Relaxed structures from a DFT study of an O vacancy holding one H in amorphous Ga-Zn oxide (Ga:Zn = 5:1)

They can include metastable forms and reference structures, such as a clean host or a free molecule. Learned potentials proposed many of the starting structures, and made any amorphous part.

A periodic cell (Ga60HO101Zn12, charge +1), relaxed in r2SCAN:
174
Lattice="12.8936 0 0 0 12.8936 0 0 0 12.8936" pbc="T T T"
O 3.92 11.595 0.043
O 11.997 2.586 0.147
Ga 7.518 1.247 0.159
O 9.386 1.179 0.193
O 2.036 3.021 0.299
O 1.163 0.008 0.405
Zn 7.365 7.719 0.422
O 0.952 5.947 0.476
O 2.963 8.638 0.546
O 3.744 5.57 0.588
Ga 5.517 5.078 0.66
O 11.649 11.218 0.661
Zn 10.08 12.349 0.761
Ga 2.231 4.694 1.017
Ga 11.977 9.499 1.098
O 8.011 9.475 1.204
Ga 5.054 12.431 1.249
O 8.703 4.009 1.315
O 11.289 5.871 1.301
Zn 2.302 1.349 1.4
O 6.101 6.726 1.383
O 10.587 8.371 1.523
O 5.76 3.77 1.81
Ga 0.222 11.992 1.77
Ga 12.175 2.199 1.949
O 0.627 10.089 1.924
O 7.321 1.364 1.992
Ga 0.08 6.256 2.146
Ga 2.22 9.147 2.103
O 11.627 0.423 2.195
O 3.906 0.631 2.219
Ga 10.114 4.736 2.205
Ga 7.38 3.204 2.347
O 6.123 11.644 2.478
O 9.202 11.965 2.477
O 0.965 2.064 2.696
O 1.449 4.948 2.732
Ga 8.41 10.3 2.819
O 11.306 3.498 2.917
O 1.536 7.596 2.872
Ga 5.827 6.875 3.133
Ga 10.316 7.55 3.176
O 3.377 10.034 3.182
Ga 7.641 0.055 3.371
Zn 5.258 10.179 3.362
O 9.452 5.955 3.463
O 1.062 12.276 3.529
Ga 10.631 0.074 3.744
Ga 2.478 6.162 3.657
O 12.08 7.113 3.673
O 4.249 6.053 3.795
O 6.195 8.573 3.763
O 9.395 9.05 3.8
Ga 4.494 0.704 3.957
O 7.63 3.48 4.141
O 9.159 1.071 4.202
Ga 0.825 1.054 4.25
O 7.759 11.247 4.398
O 6.284 0.781 4.461
Zn 2.352 10.978 4.523
O 4.405 2.471 4.555
O 6.62 6.137 4.612
Zn 11.892 3.298 4.767
Ga 0.462 7.929 4.779
O 11.961 1.289 4.881
O 0.771 9.739 4.89
Zn 8.344 5.221 4.963
O 10.943 11.653 4.958
Ga 6.279 2.59 5.118
O 3.667 12.4 5.119
O 1.688 6.601 5.241
Ga 4.909 5.517 5.508
Ga 6.617 8.012 5.548
Ga 9.409 9.209 5.629
Ga 12.183 10.52 5.612
O 1.735 1.909 5.668
Ga 9.193 2.196 5.662
O 10.215 3.741 5.781
O 11.214 8.906 5.851
Ga 3.442 2.829 6.08
O 3.11 4.633 6.095
O 8.375 7.76 6.095
O 12.791 4.394 6.155
O 6.185 9.806 6.19
Ga 7.371 11.272 6.195
O 5.576 3.993 6.31
O 5.19 7.123 6.443
O 3.157 9.676 6.426
O 7.545 2.378 6.484
Ga 1.453 5.323 6.578
Zn 11.248 0.11 6.664
O 8.086 5.224 6.941
O 0.453 7.823 6.921
O 8.938 10.464 6.878
Ga 3.784 12.766 6.935
O 9.682 1.105 7.129
Ga 11.194 4.631 7.099
O 10.641 6.388 7.21
O 12.366 11.385 7.219
Ga 4.74 9.882 7.333
O 6.991 12.633 7.339
Ga 1.211 1.477 7.397
O 4.048 1.644 7.369
Ga 11.613 7.942 7.422
Ga 2.039 8.654 7.395
O 2.014 12.689 7.585
Ga 6.825 4.163 7.709
Ga 8.817 6.652 7.832
Ga 8.017 1.222 7.973
O 12.387 1.188 7.954
O 4.692 11.591 7.965
O 3.034 7.25 8.131
Ga 4.918 7.061 8.258
O 1.187 5.366 8.424
Ga 0.873 11.51 8.381
O 1.887 2.748 8.529
Ga 8.847 9.79 8.633
O 5.772 5.518 8.809
O 8.145 8.07 8.82
O 10.728 8.724 8.759
O 5.219 8.777 8.765
O 1.471 9.81 8.765
O 7.308 2.85 8.901
O 11.578 4.181 8.879
Ga 6.258 12.086 9.087
Ga 0.528 3.797 9.305
O 7.292 10.528 9.337
Zn 3.561 1.896 9.414
Ga 2.24 6.379 9.541
O 9.063 5.785 9.56
O 7.945 0.385 9.693
Ga 12.212 0.846 9.744
O 10.037 10.943 9.683
O 5.387 0.751 9.857
O 0.4 12.257 10.069
Ga 10.533 4.988 10.227
O 4.746 3.197 10.329
Ga 11.213 9.619 10.315
Ga 6.379 2.242 10.369
Ga 5.984 9.475 10.382
O 0.133 2.285 10.506
Ga 5.11 4.954 10.479
Ga 0.795 9.382 10.46
Ga 9.278 12.386 10.533
O 3.636 6.036 10.646
Zn 8.499 7.331 10.642
O 1.232 7.514 10.617
O 5.237 11.166 10.567
O 10.662 0.791 10.702
O 2.978 0.533 10.961
O 0.822 4.651 11.01
O 11.38 6.289 11.307
O 9.89 3.779 11.427
Ga 4.649 12.686 11.377
O 4.623 8.684 11.474
O 7.34 8.768 11.549
O 1.924 10.473 11.473
Ga 1.638 12.332 11.581
Ga 0.272 6.331 11.725
O 10.094 8.872 11.713
O 7.294 2.64 11.896
O 6.281 5.28 11.876
H 12.358 8.655 11.927
Ga 10.436 2.169 12.002
Ga 0.611 3.085 12.062
O 8.813 11.663 12.173
Zn 8.198 4.484 12.275
Zn 3.717 7.167 12.334
Ga 3.556 9.934 12.256
Ga 8.622 9.882 12.368
O 8.791 6.544 12.551
O 5.928 0.327 12.704
Ga 10.534 7.156 12.841
O 12.533 8.163 12.755

A periodic cell (Ga60HO101Zn12, charge +1), relaxed in HSE06:
174
Lattice="12.8936 0 0 0 12.8936 0 0 0 12.8936" pbc="T T T"
O 3.937 11.593 0.034
O 11.991 2.583 0.143
O 9.375 1.173 0.166
Ga 7.512 1.259 0.158
O 2.022 3.038 0.296
O 1.172 0.003 0.4
Zn 7.365 7.722 0.432
O 0.943 5.955 0.477
O 2.974 8.645 0.549
O 3.742 5.575 0.595
Ga 5.51 5.079 0.666
O 11.648 11.222 0.68
Zn 10.071 12.352 0.769
Ga 2.225 4.707 1.01
Ga 11.984 9.504 1.093
O 8.026 9.479 1.209
Ga 5.053 12.439 1.246
O 8.7 4.019 1.327
O 11.287 5.881 1.318
Zn 2.3 1.358 1.395
O 6.105 6.719 1.396
O 10.601 8.374 1.525
O 5.764 3.761 1.794
Ga 0.221 11.996 1.759
Ga 12.168 2.203 1.946
O 0.635 10.09 1.91
O 7.34 1.37 1.99
Ga 2.22 9.145 2.099
O 11.625 0.432 2.196
O 3.91 0.639 2.216
Ga 10.111 4.741 2.213
Ga 0.083 6.262 2.152
Ga 7.377 3.206 2.349
O 6.112 11.65 2.473
O 9.2 11.97 2.486
O 0.959 2.072 2.688
O 1.45 4.962 2.723
Ga 8.427 10.305 2.822
O 11.305 3.503 2.908
O 1.548 7.599 2.881
Ga 5.809 6.874 3.139
Ga 10.328 7.552 3.174
O 3.371 10.037 3.172
Ga 7.649 0.058 3.37
Zn 5.254 10.18 3.353
O 9.469 5.96 3.474
O 1.054 12.293 3.509
Ga 2.474 6.16 3.665
O 12.093 7.132 3.667
Ga 10.647 0.096 3.757
O 4.241 6.045 3.803
O 6.164 8.564 3.774
O 9.395 9.043 3.802
Ga 4.502 0.705 3.951
O 7.616 3.489 4.139
Ga 0.818 1.064 4.237
O 9.164 1.072 4.211
O 6.288 0.787 4.446
O 7.749 11.244 4.391
Zn 2.336 11.002 4.482
O 4.413 2.463 4.564
O 6.606 6.138 4.611
Zn 11.879 3.307 4.764
Ga 0.476 7.937 4.781
O 11.963 1.303 4.865
O 0.761 9.748 4.883
Zn 8.328 5.229 4.965
O 10.965 11.675 4.965
Ga 6.284 2.587 5.12
O 3.663 12.41 5.11
O 1.673 6.587 5.243
Ga 4.91 5.508 5.51
Ga 6.601 8.009 5.55
Ga 9.402 9.181 5.63
Ga 12.175 10.512 5.619
O 1.728 1.898 5.666
Ga 9.198 2.189 5.676
O 10.218 3.73 5.799
O 11.206 8.903 5.85
Ga 3.432 2.815 6.07
O 3.108 4.618 6.09
O 8.358 7.752 6.094
O 12.787 4.395 6.158
O 6.187 9.8 6.196
Ga 7.373 11.262 6.189
O 5.581 3.991 6.313
O 5.187 7.108 6.447
O 3.168 9.662 6.449
O 7.548 2.368 6.479
Ga 1.455 5.305 6.576
Zn 11.239 0.09 6.681
O 0.457 7.847 6.911
O 8.934 10.447 6.865
Ga 3.772 12.756 6.927
O 8.083 5.225 6.953
O 9.682 1.103 7.138
Ga 11.196 4.632 7.102
O 10.645 6.388 7.215
O 12.365 11.367 7.227
Ga 4.749 9.882 7.342
O 7.006 12.622 7.334
Ga 1.214 1.466 7.397
O 4.017 1.634 7.365
Ga 11.618 7.941 7.414
Ga 2.044 8.656 7.413
O 2.007 12.676 7.58
Ga 6.819 4.169 7.714
Ga 8.824 6.648 7.842
O 4.704 11.597 7.948
Ga 8.016 1.216 7.97
O 12.396 1.162 7.958
O 3.036 7.256 8.153
Ga 4.915 7.06 8.259
O 1.203 5.358 8.421
Ga 0.867 11.506 8.385
O 1.868 2.738 8.533
Ga 8.844 9.796 8.625
O 10.746 8.728 8.749
O 5.761 5.519 8.816
O 8.172 8.073 8.822
O 5.232 8.77 8.765
O 1.467 9.812 8.773
O 7.302 2.845 8.889
O 11.583 4.194 8.882
Ga 6.264 12.086 9.079
Ga 0.527 3.8 9.307
O 7.289 10.525 9.327
Zn 3.561 1.896 9.415
Ga 2.236 6.377 9.547
O 9.077 5.794 9.568
O 7.955 0.377 9.684
Ga 12.223 0.845 9.75
O 10.031 10.939 9.674
O 5.401 0.75 9.858
O 0.412 12.261 10.072
Ga 10.534 4.986 10.234
O 4.75 3.199 10.318
Ga 11.207 9.619 10.304
Ga 6.379 2.246 10.361
Ga 5.988 9.479 10.382
O 0.125 2.292 10.508
Ga 5.102 4.954 10.484
Ga 0.798 9.384 10.467
Ga 9.284 12.383 10.529
Zn 8.523 7.349 10.649
O 1.216 7.509 10.61
O 5.246 11.17 10.555
O 10.669 0.786 10.696
O 3.624 6.026 10.656
O 2.991 0.525 10.962
O 0.809 4.655 11.011
O 11.375 6.277 11.328
O 9.89 3.77 11.421
Ga 4.664 12.684 11.372
O 4.627 8.695 11.474
O 1.931 10.473 11.472
O 7.34 8.776 11.553
Ga 1.652 12.329 11.58
Ga 0.266 6.335 11.727
O 10.095 8.866 11.707
O 7.288 2.639 11.887
O 6.266 5.27 11.883
H 12.316 8.643 11.922
Ga 10.436 2.162 11.993
Ga 0.599 3.093 12.062
O 8.839 11.647 12.163
Zn 8.199 4.48 12.281
Zn 3.725 7.173 12.335
Ga 3.559 9.936 12.257
Ga 8.628 9.876 12.37
O 8.792 6.552 12.56
O 5.932 0.329 12.705
O 12.526 8.172 12.747
Ga 10.533 7.152 12.854

A periodic cell (Ga60HO101Zn12, charge +1), relaxed in r2SCAN:
174
Lattice="12.8936 0 0 0 12.8936 0 0 0 12.8936" pbc="T T T"
Ga 10.461 7.054 -0.001
O 3.86 11.558 0.005
O 11.895 2.659 0.214
O 1.898 3.095 0.25
O 3.711 5.528 0.192
Ga 7.443 1.182 0.253
O 9.293 1.161 0.29
O 1.151 0.058 0.388
O 0.91 6.166 0.411
Ga 5.489 5.201 0.528
O 2.961 8.559 0.556
Ga 12.158 9.527 0.608
O 11.653 11.268 0.584
Zn 10.073 12.323 0.733
Ga 2.164 4.81 0.825
Zn 7.512 7.638 0.813
O 8.041 9.407 1.234
O 11.315 5.778 1.324
Ga 4.821 12.466 1.28
Zn 2.234 1.459 1.386
O 8.769 3.904 1.39
O 5.95 6.809 1.377
O 10.947 8.286 1.409
O 5.831 3.934 1.7
O 0.68 10.089 1.707
Ga 0.214 11.973 1.734
Ga 12.166 2.178 1.976
O 7.188 1.399 2.076
Ga 0.092 6.314 2.135
Ga 2.203 9.127 2.099
O 11.635 0.404 2.223
O 3.803 0.774 2.232
Ga 10.153 4.682 2.28
O 8.956 11.951 2.268
Ga 7.346 3.234 2.368
O 1.487 4.976 2.583
O 0.939 2.093 2.762
Ga 8.529 10.275 2.833
O 5.632 11.864 2.785
O 1.531 7.582 2.888
O 11.292 3.426 3.005
Ga 10.443 7.552 3.101
Ga 5.796 6.833 3.162
O 3.346 9.938 3.232
Ga 7.768 0.098 3.372
O 9.458 6.001 3.415
Zn 5.216 10.151 3.526
O 1.084 12.242 3.516
Ga 2.491 6.121 3.61
O 12.107 7.056 3.75
O 4.261 5.965 3.793
O 6.184 8.534 3.771
O 9.434 8.954 3.804
Ga 10.862 0.118 3.906
Ga 4.694 0.483 3.897
O 9.29 1.047 4.168
O 7.676 3.456 4.159
Ga 0.942 1.011 4.273
O 7.704 11.19 4.278
O 4.551 2.325 4.527
Zn 2.357 10.945 4.549
O 10.945 11.329 4.519
O 6.469 0.69 4.615
O 6.666 6.141 4.628
Zn 11.969 3.238 4.807
Ga 0.522 7.889 4.822
O 0.751 9.709 4.839
O 12.064 1.199 4.982
Zn 8.395 5.218 4.952
Ga 6.34 2.524 5.155
O 1.716 6.501 5.204
O 3.735 12.336 5.15
Ga 4.917 5.473 5.533
Ga 9.235 2.238 5.596
Ga 6.584 8.003 5.569
Ga 9.436 9.267 5.637
Ga 12.197 10.57 5.556
O 1.83 1.89 5.681
O 10.252 3.787 5.742
Ga 3.551 2.743 6.004
Ga 7.249 11.381 6.049
O 12.813 4.37 6.132
O 3.177 4.548 6.093
O 6.111 9.856 6.094
O 11.166 9.082 6.194
O 5.67 3.98 6.301
O 8.306 7.919 6.304
O 7.631 2.447 6.521
Ga 1.507 5.244 6.547
O 5.178 7.078 6.459
O 3.154 9.676 6.451
O 8.898 10.686 6.691
O 0.48 7.84 6.834
Zn 11.432 0.343 7.005
O 9.71 1.128 7.025
O 8.252 5.274 6.96
O 12.568 11.591 7.034
Ga 3.837 12.732 6.962
Ga 11.233 4.667 7.084
O 10.783 6.46 7.322
Ga 4.75 9.853 7.343
O 6.948 12.676 7.304
O 4.094 1.62 7.376
Ga 2.036 8.651 7.415
Ga 1.405 1.538 7.48
Ga 11.736 8.031 7.636
Ga 6.985 4.132 7.663
O 2.096 12.713 7.684
Ga 8.966 6.748 7.828
Ga 8.089 1.186 7.948
O 12.558 1.685 7.975
O 2.935 7.113 7.982
O 4.7 11.544 8.04
Ga 4.797 6.925 8.288
O 1.077 5.25 8.364
Ga 8.787 10.119 8.428
Ga 0.93 11.494 8.409
O 2.018 2.782 8.696
O 5.962 5.497 8.735
O 9.515 8.413 8.674
O 5.204 8.651 8.713
O 1.518 9.793 8.823
H 11.06 12.725 8.752
O 7.414 2.814 8.932
O 11.439 4.227 8.892
O 7.136 10.326 9.041
Ga 6.316 12.061 9.073
Ga 0.406 3.653 9.276
Ga 2.213 6.185 9.424
O 12.117 8.617 9.374
Zn 3.599 1.866 9.487
O 8.066 0.186 9.587
O 8.913 5.976 9.633
Ga 12.052 0.773 9.653
O 9.995 10.733 9.728
O 5.463 0.731 9.884
O 0.427 12.305 10.033
Ga 10.4 5.015 10.225
O 3.857 6.102 10.243
Ga 10.55 8.982 10.209
Ga 5.86 9.419 10.335
Ga 6.429 2.224 10.372
O 4.816 3.184 10.38
Ga 5.236 4.911 10.356
O 12.853 2.257 10.524
Ga 0.817 9.147 10.507
O 1.522 7.372 10.65
Ga 9.406 12.309 10.567
O 5.522 11.195 10.651
O 3.031 0.475 10.949
O 10.677 0.72 10.961
O 0.693 4.696 10.975
Zn 7.877 6.823 11.016
O 11.266 6.303 11.335
O 4.4 8.762 11.318
O 9.807 3.756 11.406
O 7.226 8.637 11.43
Ga 4.688 12.635 11.385
O 1.796 10.472 11.465
Ga 0.195 6.479 11.644
Ga 1.597 12.36 11.552
O 6.401 5.395 11.752
O 9.912 8.717 11.875
O 7.25 2.58 11.961
Ga 0.455 3.13 12.03
O 12.639 8.574 12.008
Ga 10.363 2.154 12.094
Zn 3.529 7.193 12.056
O 8.756 11.562 12.134
Ga 8.438 9.805 12.324
Ga 3.381 9.914 12.294
Zn 8.2 4.297 12.431
O 5.869 0.269 12.799
O 8.718 6.404 12.821

A periodic cell (Ga60HO101Zn12, charge +1), relaxed in HSE06:
174
Lattice="12.8936 0 0 0 12.8936 0 0 0 12.8936" pbc="T T T"
Ga 7.441 1.191 0.245
O 11.896 2.658 0.21
O 1.896 3.107 0.242
O 9.289 1.164 0.266
O 3.717 5.541 0.278
O 1.161 0.049 0.38
O 0.904 6.159 0.413
Ga 5.494 5.192 0.546
O 2.963 8.574 0.548
Ga 12.152 9.534 0.607
O 11.654 11.274 0.59
Zn 10.066 12.328 0.73
Ga 2.159 4.809 0.836
Zn 7.5 7.661 0.803
O 8.049 9.424 1.236
O 11.311 5.808 1.343
Ga 4.821 12.472 1.269
Zn 2.237 1.462 1.376
O 8.774 3.92 1.4
O 5.973 6.792 1.393
O 10.932 8.302 1.402
O 5.849 3.901 1.677
O 0.674 10.088 1.701
Ga 0.211 11.979 1.719
Ga 12.162 2.187 1.975
O 7.219 1.398 2.069
Ga 0.096 6.318 2.14
Ga 2.192 9.122 2.084
O 11.638 0.415 2.221
O 3.817 0.788 2.218
Ga 10.157 4.698 2.285
O 8.978 11.957 2.285
Ga 7.36 3.229 2.37
O 1.479 4.984 2.587
O 0.939 2.101 2.744
Ga 8.542 10.286 2.839
O 5.61 11.86 2.776
O 1.545 7.578 2.889
O 11.299 3.442 2.997
Ga 10.454 7.559 3.094
Ga 5.781 6.84 3.167
O 3.326 9.934 3.218
Ga 7.79 0.112 3.378
O 9.48 6.01 3.431
Zn 5.192 10.146 3.497
O 1.079 12.264 3.49
Ga 2.488 6.115 3.616
O 12.123 7.087 3.739
O 4.257 5.96 3.794
O 6.161 8.536 3.774
O 9.445 8.961 3.805
Ga 10.874 0.127 3.906
Ga 4.699 0.485 3.885
O 9.301 1.053 4.183
O 7.666 3.465 4.156
Ga 0.933 1.028 4.254
O 7.697 11.202 4.269
O 4.553 2.32 4.536
Zn 2.335 10.976 4.495
O 10.96 11.35 4.537
O 6.47 0.703 4.589
O 6.659 6.146 4.62
Zn 11.956 3.243 4.809
Ga 0.541 7.898 4.821
O 0.752 9.717 4.844
O 12.07 1.218 4.957
Zn 8.383 5.225 4.953
Ga 6.343 2.525 5.15
O 3.725 12.346 5.133
O 1.709 6.491 5.205
Ga 4.921 5.464 5.522
Ga 9.243 2.23 5.617
Ga 6.586 8.005 5.561
Ga 9.445 9.233 5.643
Ga 12.193 10.56 5.564
O 1.82 1.882 5.677
O 10.255 3.777 5.769
Ga 3.536 2.731 5.994
Ga 7.265 11.366 6.043
O 12.812 4.373 6.139
O 3.177 4.537 6.08
O 6.136 9.842 6.113
O 11.174 9.063 6.196
O 5.675 3.983 6.3
O 8.308 7.897 6.287
O 5.181 7.073 6.437
O 7.63 2.441 6.514
Ga 1.511 5.228 6.545
O 3.179 9.649 6.482
O 8.901 10.656 6.683
O 0.506 7.847 6.836
Ga 3.814 12.726 6.944
O 9.701 1.119 7.038
O 8.236 5.28 6.973
Zn 11.397 0.292 7.057
Ga 11.241 4.667 7.094
O 12.549 11.562 7.052
O 10.79 6.46 7.337
O 6.968 12.661 7.294
O 4.064 1.61 7.368
Ga 2.056 8.644 7.445
Ga 4.771 9.858 7.351
Ga 1.388 1.524 7.471
Ga 11.764 8.02 7.632
Ga 6.976 4.134 7.663
O 2.077 12.698 7.663
Ga 8.973 6.742 7.835
Ga 8.08 1.182 7.946
O 12.546 1.639 7.977
O 2.967 7.117 8.03
O 4.707 11.557 8.011
Ga 4.824 6.943 8.251
O 1.11 5.245 8.364
Ga 8.766 10.116 8.421
Ga 0.921 11.489 8.412
O 1.994 2.766 8.685
O 5.918 5.505 8.749
O 9.465 8.408 8.683
O 5.23 8.649 8.716
O 1.497 9.79 8.829
H 11.056 12.681 8.795
O 7.404 2.816 8.919
O 11.455 4.238 8.899
O 7.128 10.343 9.048
Ga 6.307 12.069 9.062
Ga 0.417 3.666 9.287
Ga 2.223 6.181 9.447
O 12.093 8.62 9.366
Zn 3.591 1.871 9.482
O 8.064 0.193 9.583
O 8.924 5.973 9.638
Ga 12.066 0.771 9.665
O 9.974 10.73 9.712
O 5.473 0.731 9.884
O 0.44 12.308 10.035
Ga 10.407 5.015 10.233
Ga 10.525 8.985 10.187
Ga 5.866 9.425 10.342
Ga 6.428 2.228 10.362
O 4.822 3.184 10.359
Ga 5.21 4.917 10.374
O 3.793 6.048 10.361
O 12.857 2.263 10.523
Ga 0.803 9.145 10.511
O 1.476 7.373 10.624
O 5.49 11.194 10.626
Ga 9.409 12.314 10.55
O 3.04 0.473 10.949
O 10.676 0.728 10.949
O 0.683 4.696 10.979
Zn 7.881 6.823 11.022
O 4.42 8.758 11.33
O 9.809 3.754 11.403
O 11.267 6.296 11.352
O 7.234 8.65 11.439
Ga 4.696 12.639 11.38
O 1.805 10.468 11.454
Ga 1.612 12.353 11.548
Ga 0.191 6.48 11.649
O 6.387 5.391 11.761
O 9.915 8.721 11.861
O 7.245 2.579 11.95
Ga 0.451 3.133 12.03
O 12.637 8.582 12.012
Ga 10.368 2.154 12.085
Zn 3.556 7.187 12.094
O 8.776 11.56 12.119
Ga 8.453 9.811 12.327
Ga 3.389 9.916 12.277
Zn 8.203 4.289 12.436
O 5.878 0.262 12.794
O 8.717 6.422 12.823
Ga 10.456 7.069 12.889
O 3.873 11.555 12.889
